Relaxed point defects in InP (F-43m)

Each is one defect in a periodic cell, named by the atoms that it adds and removes. Nearby atoms may have rearranged, and its site needn't be the most stable one. Unless it was free, the lattice is the bulk crystal's, which may come from another functional.

Ta in place of one In atom (In26P27Ta, charge -2, atomic moments summing to 1.2 μB), relaxed in r2SCAN+rVV10:
54
Lattice="-8.8286 0 8.8286 0 8.8286 8.8286 -8.8286 8.8286 0" pbc="T T T"
In -5.892 8.832 2.939
P -4.412 4.41 4.416
P -7.364 7.344 4.402
P -10.31 10.287 4.384
In -5.884 5.898 5.888
In -8.832 8.84 5.863
In -2.936 8.825 5.89
In -11.787 11.733 5.874
In -8.802 14.727 5.945
P -13.278 10.285 7.346
P -10.313 13.207 7.343
P -7.356 4.416 7.355
P -4.395 7.341 7.371
P -10.305 7.363 7.351
P -7.349 10.289 7.356
Ta -8.842 0.157 8.815
In -8.831 5.894 8.826
In -11.795 8.839 8.822
In -5.86 8.837 8.837
In -14.707 11.771 8.845
In -8.825 11.777 8.831
In -2.963 11.777 8.818
In -5.945 14.722 8.802
In -11.706 14.727 8.86
P -10.08 16.256 10.094
P -10.302 4.415 10.304
P -13.26 7.345 10.29
P -7.352 7.36 10.305
P -16.211 10.268 10.285
P -10.304 10.29 10.305
P -4.374 10.278 10.319
P -7.335 13.205 10.322
P -13.239 13.261 10.306
In -8.85 14.724 11.716
In -11.661 17.521 11.678
In -11.773 5.899 11.768
In -8.822 8.839 11.793
In -5.866 11.727 11.788
In -17.643 11.777 11.788
In -11.779 11.778 11.778
In -14.686 14.739 11.799
P -13.239 10.297 13.246
P -10.318 13.268 13.234
P -13.246 16.263 13.242
P -10.288 7.341 13.257
P -7.341 10.28 13.278
P -16.172 13.263 13.251
In -14.704 11.777 14.709
In -8.837 11.786 14.684
In -11.802 14.742 14.685
In -14.815 17.522 14.819
P -10.292 10.298 16.181
P -13.246 13.264 16.174
P -16.395 16.255 16.402

Ta in place of one In atom (In26P27Ta, charge -4), loosely relaxed in r2SCAN+rVV10:
54
Lattice="-8.8286 0 8.8286 0 8.8286 8.8286 -8.8286 8.8286 0" pbc="T T T"
In -3.011 3.026 0.021
P -4.432 4.402 4.401
P -7.364 7.367 4.364
P -10.328 10.273 4.379
In -8.799 3.024 5.817
In -8.83 8.828 5.849
In -2.979 2.894 5.866
In -5.898 5.916 5.865
In -2.795 8.635 6.027
In -8.718 14.652 5.956
P -13.298 10.271 7.336
P -10.325 13.178 7.334
P -7.322 4.425 7.364
P -4.396 7.243 7.427
P -10.305 7.351 7.355
P -7.336 10.257 7.366
In -8.825 5.884 8.833
In -11.815 8.83 8.824
In -5.838 8.803 8.843
In -8.824 11.764 8.83
In -14.755 11.697 8.898
In -11.682 14.663 8.951
P -10.075 16.359 9.98
P -16.386 10.161 10.127
P -10.304 4.433 10.335
P -7.324 7.323 10.329
P -13.309 7.373 10.286
P -10.291 10.257 10.314
P -4.374 10.279 10.315
P -13.235 13.166 10.344
P -7.353 13.229 10.3
In -8.901 14.813 11.644
In -14.762 8.966 11.733
In -17.612 11.707 11.746
In -11.641 17.49 11.652
In -11.812 5.923 11.754
In -8.814 8.804 11.811
In -5.897 11.728 11.757
In -14.653 14.68 11.824
In -11.768 11.704 11.853
P -10.234 7.243 13.247
P -16.13 13.164 13.244
P -10.311 13.302 13.186
P -13.249 16.266 13.236
P -13.149 10.169 13.33
P -7.342 10.278 13.275
In -14.625 11.702 14.716
In -11.806 14.723 14.677
In -14.845 17.484 14.84
P -10.451 10.505 16.029
P -13.299 13.306 16.175
P -16.532 16.354 16.394
Ta -9.062 9.106 17.427
In -14.855 14.819 17.569

Ta in place of one In atom (In26P27Ta, charge -3, atomic moments summing to 0.6 μB), loosely relaxed in r2SCAN+rVV10:
54
Lattice="-8.8286 0 8.8286 0 8.8286 8.8286 -8.8286 8.8286 0" pbc="T T T"
P -4.419 4.392 4.411
P -7.365 7.341 4.394
P -10.319 10.277 4.36
In -8.837 8.84 5.845
In -5.89 5.892 5.882
In -2.943 8.763 5.897
In -11.791 11.712 5.868
In -8.793 14.702 5.954
P -7.365 4.405 7.344
P -10.324 7.366 7.337
P -13.306 10.283 7.339
P -10.325 13.189 7.343
P -4.392 7.299 7.389
P -7.348 10.276 7.353
Ta -8.909 0.218 8.715
In -8.848 5.889 8.805
In -11.817 8.843 8.816
In -5.855 8.822 8.831
In -8.822 11.771 8.833
In -3.001 11.789 8.802
In -5.969 14.731 8.821
In -14.741 11.749 8.865
In -11.678 14.727 8.907
P -9.989 16.288 10.024
P -16.274 10.21 10.234
P -10.313 4.406 10.29
P -7.359 7.342 10.297
P -13.279 7.358 10.299
P -10.31 10.281 10.305
P -4.357 10.252 10.312
P -13.251 13.239 10.3
P -7.334 13.185 10.343
In -11.614 17.46 11.634
In -8.868 14.742 11.706
In -11.789 5.89 11.756
In -8.829 8.825 11.792
In -14.748 8.873 11.768
In -5.862 11.684 11.788
In -17.637 11.753 11.763
In -11.791 11.766 11.788
In -14.68 14.724 11.8
P -16.172 13.24 13.24
P -10.338 13.278 13.216
P -13.256 16.282 13.221
P -10.286 7.308 13.253
P -13.224 10.274 13.258
P -7.351 10.26 13.286
In -14.692 11.76 14.703
In -8.853 11.797 14.654
In -11.828 14.745 14.664
In -14.842 17.475 14.842
P -10.375 10.344 16.104
P -13.279 13.286 16.168
P -16.442 16.253 16.436

Ta in place of one In atom (In26P27Ta, charge -1, atomic moments summing to 1.7 μB), relaxed in r2SCAN+rVV10:
54
Lattice="-8.8286 0 8.8286 0 8.8286 8.8286 -8.8286 8.8286 0" pbc="T T T"
In -5.885 8.833 2.949
P -4.413 4.41 4.416
P -7.355 7.352 4.416
P -10.301 10.297 4.41
In -5.886 5.889 5.89
In -8.826 8.833 5.88
In -11.774 11.767 5.887
P -7.356 4.406 7.357
P -10.301 7.357 7.358
P -4.409 7.352 7.359
P -13.253 10.295 7.358
P -7.354 10.302 7.356
P -10.303 13.241 7.352
Ta -8.841 0.059 8.818
In -8.83 5.885 8.827
In -11.78 8.834 8.831
In -5.879 8.834 8.825
In -14.726 11.758 8.849
In -8.828 11.784 8.829
In -11.744 14.738 8.847
P -10.193 16.255 10.208
P -10.298 4.406 10.303
P -13.246 7.354 10.303
P -7.356 7.356 10.3
P -16.223 10.22 10.267
P -10.301 10.302 10.302
P -4.404 10.294 10.302
P -13.243 13.244 10.297
P -7.351 13.24 10.307
In -11.735 17.627 11.739
In -11.771 5.889 11.768
In -8.831 8.835 11.776
In -17.639 11.759 11.765
In -11.777 11.778 11.779
In -5.882 11.766 11.771
In -14.709 14.714 11.776
In -8.841 14.734 11.755
P -10.296 7.35 13.244
P -13.238 10.304 13.247
P -7.353 10.295 13.249
P -16.185 13.242 13.243
P -10.304 13.245 13.244
P -13.242 16.2 13.243
In -11.77 8.828 14.709
In -14.705 11.778 14.709
In -8.841 11.768 14.711
In -17.638 14.737 14.738
In -11.777 14.713 14.709
In -14.749 17.626 14.748
P -10.276 10.249 16.204
P -13.241 13.245 16.186
P -16.281 16.256 16.293
In -11.768 11.767 17.643
In -14.735 14.734 17.645

Ta in place of one In atom (In26P27Ta, charge +1, atomic moments summing to 0.7 μB), relaxed in r2SCAN+rVV10:
54
Lattice="-8.8286 0 8.8286 0 8.8286 8.8286 -8.8286 8.8286 0" pbc="T T T"
In -2.94 2.947 0.032
In -5.859 5.867 0.025
In -8.805 5.887 2.946
In -2.946 5.889 2.949
In -2.951 0.03 2.952
In -5.887 2.953 2.951
In -0.032 2.96 2.954
In -5.876 8.818 2.951
P -4.412 4.414 4.416
P -7.359 7.363 4.42
P -10.292 10.294 4.424
In -5.879 0.03 5.879
In -8.798 2.96 5.874
In -2.941 2.952 5.879
In -11.767 5.899 5.891
In -5.884 5.888 5.878
In -0.026 5.886 5.88
In -8.825 8.832 5.898
In -2.95 8.816 5.879
In -5.891 11.774 5.898
P -7.362 4.426 7.359
P -10.298 7.36 7.359
P -4.426 7.36 7.354
P -13.232 10.299 7.357
P -7.355 10.298 7.361
P -10.295 13.233 7.361
In -5.889 2.949 8.799
In -8.828 5.903 8.828
In -2.967 5.871 8.802
In -11.764 8.834 8.827
In -5.893 8.832 8.83
In -8.828 11.765 8.828
Ta -8.823 17.615 8.832
P -16.261 10.231 10.219
P -10.279 16.239 10.228
P -10.294 4.427 10.3
P -13.23 7.361 10.303
P -7.358 7.36 10.3
P -10.299 10.299 10.297
P -4.425 10.299 10.304
P -13.256 13.234 10.302
P -7.36 13.233 10.298
In -5.89 5.899 11.765
In -8.832 8.833 11.759
In -11.767 11.774 11.756
P -10.296 7.363 13.238
P -13.24 10.321 13.244
P -7.364 10.295 13.235
P -16.177 13.243 13.246
P -10.309 13.243 13.24
P -13.243 16.186 13.244
P -13.226 13.231 16.182
P -10.22 10.225 16.276
P -16.209 16.232 16.258

Ta in place of one In atom (In26P27Ta, charge +2), relaxed in HSE06:
54
Lattice="-8.8286 0 8.8286 0 8.8286 8.8286 -8.8286 8.8286 0" pbc="T T T"
In -5.863 5.871 0.047
In -2.96 2.967 0.053
In -5.882 2.953 2.947
In -2.949 5.889 2.949
In -2.966 0.058 2.967
In -0.05 2.967 2.958
In -8.786 5.87 2.966
In -5.872 8.801 2.956
P -4.412 4.412 4.416
P -7.357 7.364 4.424
P -10.288 10.293 4.43
In -5.862 0.059 5.862
In -8.78 2.964 5.872
In -2.944 2.952 5.882
In -11.763 5.899 5.895
In -5.88 5.888 5.878
In -0.046 5.872 5.862
In -8.824 8.829 5.905
In -2.958 8.799 5.872
In -5.898 11.77 5.897
P -7.364 4.43 7.363
P -10.298 7.359 7.358
P -4.425 7.365 7.359
P -13.225 10.292 7.367
P -7.357 10.3 7.359
P -10.292 13.229 7.364
In -5.87 2.966 8.774
In -8.829 5.91 8.828
In -2.965 5.872 8.78
In -11.751 8.829 8.833
In -5.905 8.83 8.826
In -8.828 11.756 8.829
Ta -8.82 17.597 8.834
P -16.296 10.215 10.184
P -10.249 16.257 10.243
P -10.293 4.43 10.295
P -13.232 7.365 10.301
P -7.358 7.359 10.3
P -10.299 10.3 10.3
P -4.429 10.293 10.293
P -13.244 13.239 10.303
P -7.363 13.229 10.296
In -5.894 5.899 11.761
In -8.832 8.83 11.752
In -11.761 11.77 11.759
P -10.299 7.366 13.233
P -13.242 10.317 13.244
P -7.366 10.294 13.229
P -16.18 13.241 13.241
P -10.305 13.238 13.247
P -13.243 16.181 13.244
P -13.24 13.239 16.182
P -16.237 16.256 16.239
P -10.181 10.201 16.313

Ta in place of one In atom (In26P27Ta, charge -4), loosely relaxed in HSE06:
54
Lattice="-8.8286 0 8.8286 0 8.8286 8.8286 -8.8286 8.8286 0" pbc="T T T"
P -4.417 4.399 4.41
P -7.359 7.335 4.393
P -10.329 10.276 4.377
In -8.837 8.827 5.841
In -5.891 5.886 5.896
In -2.952 8.754 5.872
In -11.781 11.733 5.885
P -10.318 7.349 7.339
P -13.289 10.274 7.333
P -7.362 10.288 7.348
P -10.322 13.223 7.34
P -7.35 4.382 7.359
P -4.394 7.303 7.396
In -8.844 5.866 8.814
In -11.819 8.826 8.821
In -5.866 8.829 8.826
In -8.827 11.796 8.83
In -2.98 11.773 8.795
In -14.743 11.693 8.902
In -11.661 14.746 8.934
P -10.022 16.336 10.059
P -16.29 10.14 10.205
P -10.299 4.381 10.308
P -13.272 7.337 10.297
P -7.358 7.338 10.298
P -10.31 10.288 10.294
P -4.38 10.266 10.314
P -13.251 13.237 10.283
P -7.34 13.234 10.317
In -14.746 8.868 11.747
In -8.896 14.764 11.694
In -11.65 17.487 11.658
In -11.766 5.889 11.761
In -8.831 8.828 11.79
In -17.589 11.693 11.753
In -5.887 11.728 11.767
In -11.797 11.772 11.788
In -14.684 14.696 11.799
P -13.233 10.278 13.25
P -16.194 13.236 13.234
P -10.323 13.265 13.222
P -13.262 16.262 13.227
P -10.261 7.3 13.258
P -7.341 10.266 13.271
In -14.695 11.771 14.688
In -8.854 11.777 14.669
In -11.823 14.719 14.667
In -17.555 14.741 14.821
In -14.84 17.486 14.836
P -10.381 10.326 16.092
P -13.266 13.263 16.172
P -16.447 16.339 16.463
Ta -8.948 9.049 17.546
In -14.801 14.769 17.582

Ta in place of one In atom (In26P27Ta, charge -3, atomic moments summing to 0.6 μB), loosely relaxed in HSE06:
54
Lattice="-8.8286 0 8.8286 0 8.8286 8.8286 -8.8286 8.8286 0" pbc="T T T"
In -2.961 5.889 2.929
P -4.418 4.388 4.412
P -7.367 7.337 4.394
P -10.32 10.274 4.366
In -8.837 8.835 5.846
In -5.889 5.891 5.884
In -2.943 8.771 5.903
In -11.784 11.715 5.875
In -8.798 14.708 5.953
P -7.36 4.403 7.348
P -10.324 7.363 7.339
P -13.303 10.282 7.338
P -10.325 13.2 7.347
P -4.394 7.301 7.389
P -7.351 10.278 7.352
Ta -8.903 0.208 8.71
In -8.844 5.888 8.808
In -11.818 8.84 8.817
In -5.857 8.823 8.83
In -8.823 11.777 8.831
In -2.994 11.779 8.804
In -5.971 14.734 8.812
In -14.745 11.738 8.874
In -11.671 14.742 8.917
P -9.984 16.299 10.029
P -16.278 10.201 10.236
P -10.312 4.404 10.292
P -7.357 7.345 10.3
P -13.281 7.353 10.297
P -10.312 10.285 10.302
P -4.363 10.252 10.315
P -13.253 13.242 10.29
P -7.338 13.198 10.337
In -11.614 17.464 11.634
In -8.88 14.746 11.706
In -8.831 8.827 11.79
In -14.756 8.868 11.764
In -17.637 11.742 11.759
In -5.868 11.694 11.779
In -11.795 11.772 11.787
In -14.681 14.718 11.797
P -16.184 13.242 13.236
P -10.332 13.268 13.227
P -13.253 16.278 13.219
P -10.29 7.314 13.252
P -13.229 10.275 13.256
P -7.347 10.262 13.28
In -14.696 11.767 14.702
In -8.85 11.787 14.665
In -11.826 14.738 14.665
In -14.836 17.484 14.832
P -10.368 10.339 16.112
P -13.271 13.28 16.174
P -16.43 16.251 16.417

Ta in place of one In atom (In26P27Ta, charge -1, atomic moments summing to 1.7 μB), relaxed in HSE06:
54
Lattice="-8.8286 0 8.8286 0 8.8286 8.8286 -8.8286 8.8286 0" pbc="T T T"
In -5.89 8.833 2.943
P -4.412 4.409 4.416
P -7.355 7.351 4.415
P -10.303 10.295 4.407
In -5.888 5.886 5.891
In -8.827 8.833 5.878
In -11.769 11.769 5.889
P -7.356 4.402 7.359
P -4.409 7.35 7.36
P -10.302 7.357 7.358
P -13.251 10.297 7.354
P -7.355 10.302 7.357
P -10.302 13.248 7.355
Ta -8.841 0.063 8.817
In -8.83 5.882 8.828
In -11.782 8.834 8.831
In -5.877 8.835 8.826
In -8.827 11.788 8.829
In -14.73 11.751 8.851
In -11.74 14.745 8.852
P -10.195 16.255 10.211
P -10.298 4.401 10.302
P -13.245 7.351 10.303
P -7.355 7.356 10.3
P -16.22 10.221 10.271
P -10.301 10.303 10.301
P -4.404 10.295 10.306
P -13.244 13.243 10.291
P -7.352 13.248 10.306
In -11.734 17.624 11.736
In -11.767 5.887 11.767
In -8.83 8.834 11.776
In -17.636 11.753 11.761
In -11.779 11.779 11.781
In -5.886 11.768 11.769
In -14.707 14.713 11.776
In -8.845 14.741 11.75
P -10.296 7.349 13.245
P -13.238 10.297 13.247
P -7.352 10.294 13.25
P -16.189 13.243 13.242
P -10.297 13.245 13.246
P -13.243 16.205 13.244
In -11.766 8.827 14.715
In -14.703 11.779 14.708
In -8.843 11.762 14.717
In -17.634 14.742 14.741
In -11.778 14.712 14.709
In -14.751 17.626 14.751
P -10.28 10.25 16.2
P -13.241 13.246 16.193
P -16.279 16.255 16.288
In -11.765 11.761 17.64
In -14.74 14.742 17.641

Hf in place of one In atom (HfIn26P27, charge +1), relaxed in r2SCAN+rVV10:
54
Lattice="-8.8286 0 8.8286 0 8.8286 8.8286 -8.8286 8.8286 0" pbc="T T T"
In -2.95 2.956 0.031
In -5.856 5.868 0.019
In -5.885 2.957 2.945
In -2.949 5.894 2.949
In -2.963 0.037 2.964
In -0.028 2.961 2.951
In -8.811 5.865 2.973
In -5.872 8.825 2.956
P -4.412 4.414 4.415
P -7.358 7.362 4.419
P -10.296 10.301 4.426
In -5.864 0.038 5.863
In -8.804 2.954 5.882
In -2.942 2.956 5.885
In -11.766 5.899 5.892
In -5.881 5.891 5.879
In -0.021 5.871 5.857
In -8.828 8.832 5.895
In -2.955 8.824 5.877
In -5.896 11.773 5.896
P -7.359 4.427 7.357
P -10.297 7.36 7.36
P -4.422 7.362 7.358
P -13.231 10.3 7.358
P -7.359 10.298 7.361
P -10.293 13.24 7.36
In -5.877 2.96 8.796
In -8.829 5.899 8.829
In -2.971 5.868 8.805
In -11.763 8.833 8.828
In -5.895 8.833 8.829
In -8.828 11.769 8.828
Hf -8.82 17.592 8.838
P -10.3 4.428 10.301
P -13.235 7.363 10.3
P -7.359 7.36 10.297
P -16.224 10.28 10.257
P -10.296 10.298 10.296
P -4.425 10.3 10.301
P -13.252 13.234 10.307
P -7.359 13.24 10.297
P -10.31 16.187 10.305
In -5.893 5.899 11.763
In -8.829 8.833 11.761
In -11.763 11.772 11.759
P -10.3 7.365 13.238
P -13.24 10.321 13.245
P -7.359 10.3 13.233
P -16.177 13.235 13.235
P -13.242 16.181 13.243
P -10.31 13.23 13.255
P -10.252 10.267 16.241
P -13.23 13.231 16.178
P -16.176 16.189 16.178

Hf in place of one In atom (HfIn26P27, charge -1, atomic moments summing to 1.1 μB), relaxed in r2SCAN+rVV10:
54
Lattice="-8.8286 0 8.8286 0 8.8286 8.8286 -8.8286 8.8286 0" pbc="T T T"
P -4.413 4.41 4.415
P -7.36 7.348 4.403
P -10.302 10.3 4.398
In -2.953 2.924 5.878
In -8.835 2.964 5.882
In -5.88 5.901 5.883
In -8.832 8.834 5.866
In -8.816 14.702 5.911
P -7.351 4.431 7.353
P -4.399 7.349 7.363
P -10.302 7.366 7.355
P -13.261 10.299 7.355
P -7.35 10.283 7.354
P -10.304 13.211 7.354
Hf -8.829 0.026 8.823
In -11.774 2.961 8.822
In -5.884 2.96 8.84
In -8.829 5.9 8.828
In -11.791 8.834 8.824
In -5.865 8.833 8.833
In -8.827 11.759 8.829
In -11.742 14.707 8.845
In -5.908 14.702 8.819
P -10.229 16.196 10.241
P -10.304 4.431 10.306
P -13.255 7.35 10.298
P -7.354 7.366 10.304
P -16.203 10.311 10.283
P -10.303 10.284 10.306
P -4.392 10.296 10.306
P -7.349 13.208 10.308
P -13.24 13.253 10.306
In -11.728 17.61 11.736
In -8.819 2.961 11.775
In -11.775 5.902 11.776
In -14.726 8.843 11.762
In -8.825 8.833 11.792
In -5.874 11.747 11.782
In -11.774 11.776 11.768
In -14.702 14.733 11.781
In -8.841 14.699 11.752
P -13.247 10.305 13.239
P -10.313 13.248 13.242
P -16.176 13.252 13.245
P -13.241 16.217 13.242
P -10.295 7.349 13.259
P -7.352 10.297 13.264
In -11.771 8.843 14.717
In -14.717 11.777 14.715
In -11.784 14.731 14.704
In -14.749 17.611 14.753
P -10.292 10.315 16.192
P -13.245 13.25 16.179
P -16.242 16.192 16.247

Hf in place of one In atom (HfIn26P27, charge -3, atomic moments summing to 1.1 μB), relaxed in r2SCAN+rVV10:
54
Lattice="-8.8286 0 8.8286 0 8.8286 8.8286 -8.8286 8.8286 0" pbc="T T T"
P -10.3 10.281 4.332
P -4.412 4.391 4.417
P -7.366 7.344 4.386
In -8.836 8.854 5.843
In -11.815 11.655 5.85
In -5.876 5.908 5.877
In -2.931 8.822 5.895
In -8.821 14.673 5.961
P -10.314 7.388 7.344
P -10.339 13.127 7.324
P -7.354 4.446 7.353
P -4.378 7.328 7.377
P -13.34 10.275 7.352
P -7.333 10.275 7.352
Hf -8.867 0.22 8.786
In -8.833 5.929 8.825
In -5.828 8.847 8.849
In -11.822 8.854 8.816
In -8.821 11.749 8.837
In -11.693 14.678 8.846
In -5.955 14.686 8.823
In -14.691 11.817 8.863
P -10.011 16.162 10.026
P -10.302 4.444 10.306
P -13.277 7.345 10.289
P -7.343 7.379 10.313
P -10.312 10.275 10.319
P -4.304 10.257 10.319
P -16.186 10.35 10.309
P -7.302 13.126 10.348
P -13.233 13.293 10.332
In -11.564 17.408 11.618
In -8.822 14.683 11.703
In -11.784 5.908 11.777
In -14.735 8.849 11.754
In -8.814 8.846 11.822
In -5.831 11.639 11.817
In -17.624 11.822 11.806
In -11.778 11.781 11.784
In -14.649 14.798 11.839
P -13.24 10.288 13.244
P -10.342 13.311 13.218
P -13.249 16.38 13.239
P -10.284 7.329 13.274
P -7.346 10.268 13.337
P -16.146 13.294 13.26
In -11.84 14.806 14.647
In -14.698 11.779 14.711
In -8.848 11.843 14.657
In -14.89 17.414 14.899
P -10.36 10.409 16.115
P -13.259 13.304 16.151
P -16.464 16.162 16.462
In -11.818 11.832 17.638

Hf in place of one In atom (HfIn26P27, charge -2, atomic moments summing to 1.6 μB), relaxed in r2SCAN+rVV10:
54
Lattice="-8.8286 0 8.8286 0 8.8286 8.8286 -8.8286 8.8286 0" pbc="T T T"
In -5.904 8.827 2.929
P -4.424 4.407 4.407
P -7.371 7.338 4.398
P -10.316 10.289 4.394
In -2.96 2.923 5.875
In -5.894 5.893 5.884
In -8.84 8.825 5.862
In -2.94 8.797 5.884
In -8.793 14.701 5.918
P -7.358 4.402 7.347
P -10.314 7.347 7.346
P -13.272 10.287 7.342
P -10.312 13.216 7.345
P -4.402 7.325 7.369
P -7.359 10.28 7.35
Hf -8.875 0.094 8.785
In -8.838 5.876 8.82
In -11.8 8.825 8.817
In -5.875 8.821 8.824
In -8.834 11.765 8.824
In -5.935 14.721 8.791
In -14.721 11.757 8.852
In -11.73 14.705 8.867
P -10.205 16.233 10.202
P -10.31 4.403 10.301
P -13.266 7.34 10.285
P -7.358 7.342 10.299
P -16.212 10.268 10.278
P -10.309 10.278 10.297
P -4.404 10.288 10.299
P -13.245 13.23 10.301
P -7.361 13.226 10.299
In -8.865 14.717 11.734
In -11.73 17.593 11.719
In -11.779 5.893 11.76
In -8.833 8.821 11.781
In -17.638 11.757 11.77
In -11.786 11.752 11.781
In -5.891 11.753 11.764
In -14.702 14.701 11.78
P -10.289 7.323 13.249
P -13.243 10.268 13.242
P -7.358 10.29 13.249
P -16.179 13.229 13.237
P -10.327 13.247 13.226
P -13.254 16.217 13.232
In -14.704 11.752 14.699
In -8.855 11.786 14.683
In -11.8 14.711 14.69
In -14.773 17.591 14.753
P -10.343 10.33 16.141
P -13.265 13.249 16.166
P -16.294 16.233 16.276
In -11.802 11.787 17.629

Hf in place of one In atom (HfIn26P27, atomic moments summing to 0.6 μB), relaxed in r2SCAN+rVV10:
54
Lattice="-8.8286 0 8.8286 0 8.8286 8.8286 -8.8286 8.8286 0" pbc="T T T"
In -2.944 2.941 0.013
Hf -8.822 8.824 0.004
In -5.884 2.947 2.95
In -8.824 5.886 2.936
In -0.017 2.957 2.955
P -4.413 4.419 4.416
P -7.359 7.358 4.415
P -10.304 10.298 4.413
In -2.945 2.947 5.88
In -8.814 2.955 5.874
In -11.769 5.898 5.882
In -5.887 5.893 5.886
In -0.009 5.886 5.889
In -8.83 8.838 5.883
In -2.955 8.827 5.878
In -5.889 11.78 5.892
P -13.242 10.3 7.349
P -7.357 4.419 7.359
P -10.297 7.361 7.357
P -4.419 7.355 7.362
P -7.355 10.298 7.359
P -10.3 13.237 7.358
In -5.884 2.943 8.819
In -8.828 5.897 8.828
In -11.773 8.837 8.822
In -5.884 8.836 8.835
In -8.828 11.776 8.827
In -11.781 14.7 8.829
In -5.875 14.697 8.826
P -10.299 4.421 10.3
P -13.238 7.356 10.295
P -7.358 7.361 10.302
P -16.202 10.286 10.299
P -10.299 10.299 10.298
P -4.415 10.299 10.311
P -13.257 13.236 10.305
P -7.354 13.236 10.302
P -10.284 16.194 10.261
In -11.772 5.894 11.77
In -5.888 5.897 11.774
In -14.697 8.828 11.784
In -8.826 8.84 11.773
In -11.767 11.779 11.763
In -11.766 17.641 11.766
P -10.297 7.359 13.241
P -13.239 10.318 13.246
P -7.35 10.297 13.247
P -16.184 13.246 13.246
P -10.302 13.246 13.241
P -13.242 16.193 13.244
In -14.72 17.64 14.721
P -10.279 10.282 16.196
P -13.223 13.234 16.18
P -16.204 16.188 16.223

Hf in place of one In atom (HfIn26P27, charge -1, atomic moments summing to 1.1 μB), relaxed in HSE06:
54
Lattice="-8.8286 0 8.8286 0 8.8286 8.8286 -8.8286 8.8286 0" pbc="T T T"
In -5.877 2.925 2.951
P -4.413 4.415 4.416
P -7.36 7.348 4.401
P -10.302 10.297 4.401
In -8.834 2.951 5.886
In -5.884 5.901 5.886
In -8.83 8.832 5.868
In -11.778 11.756 5.879
In -8.809 14.71 5.913
P -7.352 4.426 7.355
P -4.397 7.348 7.363
P -10.304 7.362 7.353
P -13.256 10.297 7.354
P -7.352 10.29 7.356
P -10.305 13.221 7.352
Hf -8.83 0.031 8.823
In -11.771 2.95 8.822
In -8.828 5.897 8.829
In -11.789 8.832 8.827
In -5.867 8.832 8.831
In -14.717 11.776 8.84
In -8.828 11.769 8.829
In -5.909 14.709 8.81
In -11.741 14.714 8.851
P -10.232 16.202 10.243
P -10.302 4.426 10.305
P -13.257 7.349 10.298
P -7.351 7.362 10.306
P -16.202 10.306 10.285
P -10.303 10.29 10.305
P -4.398 10.294 10.307
P -13.243 13.248 10.298
P -7.349 13.221 10.309
In -11.73 17.613 11.736
In -11.772 5.901 11.773
In -14.726 8.846 11.761
In -8.827 8.832 11.79
In -17.647 11.778 11.77
In -11.775 11.78 11.77
In -14.7 14.727 11.783
In -8.849 14.707 11.75
P -13.245 10.302 13.241
P -16.185 13.248 13.242
P -10.304 13.244 13.247
P -13.241 16.222 13.242
P -10.296 7.348 13.26
P -7.35 10.295 13.258
In -11.767 8.845 14.72
In -14.715 11.78 14.712
In -11.785 14.727 14.702
In -14.748 17.613 14.752
P -10.293 10.312 16.192
P -13.241 13.245 16.185
P -16.242 16.199 16.247

Hf in place of one In atom (HfIn26P27, charge -3), relaxed in HSE06:
54
Lattice="-8.8286 0 8.8286 0 8.8286 8.8286 -8.8286 8.8286 0" pbc="T T T"
In -3.029 3.024 0.078
P -7.384 7.373 4.337
P -4.439 4.427 4.392
P -10.329 10.287 4.378
In -8.747 3.037 5.786
In -5.908 5.944 5.849
In -2.968 2.938 5.86
In -8.833 8.831 5.851
In -2.322 8.287 6.506
P -7.333 4.456 7.339
P -10.325 7.361 7.333
P -13.28 10.29 7.329
P -7.361 10.295 7.345
P -10.322 13.243 7.336
P -4.473 7.268 7.438
In -5.937 2.914 8.831
In -8.85 5.893 8.809
In -11.808 8.832 8.824
In -5.9 8.82 8.83
In -8.845 11.787 8.815
In -11.792 14.647 8.92
P -10.217 16.276 10.061
P -16.279 10.215 10.213
P -10.319 4.455 10.327
P -7.357 7.332 10.303
P -13.321 7.374 10.273
P -10.316 10.295 10.297
P -4.418 10.274 10.317
P -7.361 13.235 10.298
P -13.262 13.127 10.373
In -8.91 14.781 11.636
In -8.829 2.916 11.726
In -11.812 5.943 11.75
In -11.707 17.54 11.686
In -8.83 8.823 11.757
In -14.668 8.961 11.82
In -5.893 11.735 11.763
In -14.707 14.673 11.783
In -11.821 11.652 11.909
P -10.22 7.268 13.184
P -7.341 10.276 13.238
P -16.113 13.128 13.232
P -10.311 13.293 13.171
P -13.26 16.211 13.23
P -13.029 10.048 13.458
In -14.577 11.651 14.67
In -17.57 14.651 14.696
In -11.799 14.685 14.691
In -14.802 17.544 14.779
P -10.486 10.732 15.983
P -13.308 13.286 16.185
P -16.424 16.278 16.275
Hf -9.149 9.156 17.336
In -14.848 14.777 17.577

W in place of one In atom (In26P27W, charge +3), loosely relaxed in r2SCAN+rVV10:
54
Lattice="-8.8286 0 8.8286 0 8.8286 8.8286 -8.8286 8.8286 0" pbc="T T T"
In -2.991 2.998 0.075
In -5.859 5.869 0.062
In -2.97 0.064 2.971
In -5.878 2.955 2.951
In -0.069 2.99 2.981
In -8.769 5.866 2.97
In -2.956 5.882 2.957
In -5.853 8.778 2.975
P -4.409 4.4 4.417
P -7.359 7.362 4.434
P -10.28 10.278 4.436
In -8.759 2.993 5.845
In -2.987 8.776 5.844
In -5.854 0.065 5.855
In -2.945 2.952 5.881
In -11.76 5.91 5.897
In -5.872 5.88 5.87
In -0.061 5.87 5.858
In -8.818 8.822 5.919
In -5.91 11.771 5.904
P -7.367 4.435 7.368
P -10.296 7.357 7.36
P -4.435 7.364 7.363
P -13.219 10.278 7.375
P -7.358 10.297 7.36
P -10.283 13.219 7.373
In -5.847 2.989 8.756
In -8.827 5.922 8.829
In -2.971 5.867 8.766
In -11.736 8.823 8.837
In -5.919 8.825 8.822
In -8.827 11.739 8.831
W -8.822 17.613 8.834
P -16.337 10.169 10.141
P -10.204 16.294 10.196
P -10.287 4.437 10.29
P -13.221 7.365 10.298
P -7.359 7.359 10.3
P -10.298 10.297 10.301
P -4.434 10.279 10.287
P -13.243 13.246 10.315
P -7.367 13.218 10.29
In -8.834 8.826 11.74
In -11.754 11.771 11.749
In -5.897 5.907 11.759
P -10.295 7.367 13.224
P -13.246 10.345 13.241
P -7.37 10.281 13.225
P -16.17 13.248 13.244
P -10.321 13.246 13.242
P -13.241 16.176 13.242
P -13.246 13.247 16.165
P -16.282 16.296 16.287
P -10.137 10.154 16.358
